Relaxed structures: Pnma NiGe(101) on Fm-3m Cu(110)

1 cell of NiGe(101) on 3 of Cu(110), with [010] along [001]; the film is strained by +4.2% and −3.5% in the plane and −1.1% along its normal. The learned potential PET-MAD placed the film on the substrate, for up to three pairs of terminations. DFT then relaxed up to 6 Å on each side of the interface, with the rest of the substrate held and the rest of the film rigid, and the same atoms of each slab alone.

The interface (30 Cu, 12 Ge and 12 Ni atoms), relaxed in r2SCAN+rVV10:
54
Lattice="0 3.5694 0 -7.5718 0 0 0 0 38.4" pbc="T T F"
Cu -6.306 1.783 7.694
Cu -3.782 1.783 7.694
Cu -1.258 1.783 7.694
Cu -7.568 3.568 8.829
Cu -5.044 3.568 8.829
Cu -2.52 3.568 8.829
Cu -6.305 1.785 10.127
Cu -3.781 1.785 10.127
Cu -1.257 1.785 10.127
Cu -7.57 0 11.362
Cu -5.046 0 11.362
Cu -2.523 0 11.362
Cu -6.31 1.785 12.6
Cu -3.786 1.785 12.6
Cu -1.262 1.785 12.6
Cu -2.522 0 13.826
Cu -7.571 0 13.891
Cu -5.063 0 13.861
Cu -3.806 1.785 15.077
Cu -1.255 1.784 15.114
Cu -6.32 1.784 15.174
Cu -2.524 3.569 16.269
Cu -5.085 3.569 16.38
Cu -0.003 3.569 16.448
Cu -3.849 1.784 17.53
Cu -1.23 1.784 17.638
Cu -6.339 1.784 17.779
Cu -2.547 3.569 18.624
Cu -5.089 3.569 18.956
Cu -0.01 3.569 19.088
Ge -3.552 1.784 20.015
Ni -5.841 1.784 20.686
Ge -0.597 1.784 20.704
Ni -2.107 3.568 20.941
Ni -7.481 3.568 22.234
Ge -5.206 3.568 22.235
Ni -3.648 1.783 22.335
Ge -2.193 3.568 23.193
Ge -0.093 1.784 23.834
Ge -4.687 1.784 24.532
Ni -6.237 3.569 24.637
Ni -2.389 1.783 24.715
Ni -4.024 0 26.094
Ni -0.164 1.784 26.19
Ge -1.72 3.567 26.208
Ge -6.303 3.569 26.984
Ge -4.186 1.785 27.68
Ni -2.758 0.002 28.414
Ge -1.194 1.784 28.483
Ni -6.43 1.785 28.578
Ni -0.467 3.568 29.782
Ni -4.153 1.783 29.984
Ge -5.733 3.568 30.115
Ge -2.649 3.567 30.77

The strained slab of Pnma NiGe(101) alone (12 Ge and 12 Ni atoms), relaxed in r2SCAN+rVV10:
24
Lattice="0 3.5694 0 -7.5718 0 0 0 0 24" pbc="T T F"
Ge -3.765 1.783 6.629
Ge -0.696 1.782 7.245
Ni -2.269 3.566 7.423
Ni -5.959 1.782 7.606
Ni -7.541 3.567 8.814
Ge -5.229 3.567 8.909
Ni -3.674 1.782 8.992
Ge -2.212 3.566 9.714
Ge -0.135 1.782 10.414
Ge -4.717 1.782 11.176
Ni -6.273 3.567 11.246
Ni -2.415 1.781 11.303
Ni -4.075 3.567 12.701
Ni -0.215 1.782 12.797
Ge -1.771 3.565 12.815
Ge -6.354 3.567 13.59
Ge -4.237 1.783 14.287
Ni -2.809 0 15.021
Ge -1.245 1.782 15.09
Ni -6.482 1.783 15.185
Ni -0.518 3.566 16.389
Ni -4.205 1.781 16.591
Ge -5.785 3.567 16.722
Ge -2.701 3.565 17.377

The interface (30 Cu, 12 Ge and 12 Ni atoms), relaxed in r2SCAN+rVV10:
54
Lattice="0 3.5694 0 -7.5718 0 0 0 0 35.84" pbc="T T F"
Cu -6.306 1.783 6.534
Cu -3.782 1.783 6.534
Cu -1.258 1.783 6.534
Cu -7.568 3.568 7.669
Cu -5.044 3.568 7.669
Cu -2.52 3.568 7.669
Cu -6.305 1.785 8.967
Cu -3.781 1.785 8.967
Cu -1.257 1.785 8.967
Cu -7.57 0 10.202
Cu -5.046 0 10.202
Cu -2.523 0 10.202
Cu -6.31 1.785 11.44
Cu -3.786 1.785 11.44
Cu -1.262 1.785 11.44
Cu -7.568 0 12.674
Cu -5.046 0 12.729
Cu -2.534 0 12.708
Cu -1.271 1.785 13.927
Cu -6.298 1.785 13.97
Cu -3.793 1.785 14.006
Cu -7.567 0.001 15.123
Cu -2.54 0.001 15.212
Cu -5.034 0.001 15.294
Cu -1.299 1.786 16.403
Cu -6.25 1.785 16.508
Cu -3.777 1.786 16.589
Cu -0.008 0.001 17.461
Cu -2.466 0.001 17.739
Cu -4.997 0.001 17.931
Ge -0.973 1.786 19.111
Ni -3.326 1.786 19.211
Ni -6.99 0.001 19.64
Ge -5.533 1.786 19.964
Ge -3.441 0.001 20.732
Ni -2.016 1.786 21.591
Ni -5.693 0.001 21.722
Ge -0.483 0.002 21.653
Ni -3.529 0.001 23.122
Ni -7.382 1.786 23.127
Ge -5.073 1.786 23.215
Ge -2.111 1.785 23.937
Ge -7.549 0.002 24.671
Ge -4.56 0.001 25.445
Ni -6.119 1.787 25.462
Ni -2.256 3.569 25.524
Ni -3.933 1.787 26.923
Ni -0.083 0.002 26.979
Ge -1.605 1.785 27.07
Ge -6.192 1.786 27.809
Ge -4.09 0.002 28.64
Ni -6.345 0.002 29.231
Ni -2.597 1.787 29.152
Ge -1.074 0.004 29.383

The strained slab of Pnma NiGe(101) alone (12 Ge and 12 Ni atoms), relaxed in r2SCAN+rVV10:
24
Lattice="0 3.5694 0 -7.5718 0 0 0 0 24" pbc="T T F"
Ge -1.014 1.786 6.945
Ni -7.063 0.001 7.134
Ni -3.297 1.785 7.097
Ge -5.571 1.786 7.706
Ge -3.506 0.001 8.485
Ge -0.492 0.001 9.216
Ni -2.014 1.785 9.345
Ni -5.751 0.001 9.413
Ni -3.517 0 10.845
Ni -7.378 1.786 10.782
Ge -5.075 1.785 10.904
Ge -2.088 1.785 11.656
Ge -7.543 0.002 12.359
Ge -4.553 0 13.133
Ni -6.113 1.786 13.149
Ni -2.249 3.568 13.211
Ni -3.926 1.786 14.611
Ni -0.076 0.001 14.666
Ge -1.599 1.784 14.758
Ge -6.186 1.785 15.497
Ge -4.083 0.002 16.328
Ni -2.591 1.786 16.84
Ni -6.339 0.002 16.919
Ge -1.067 0.003 17.071
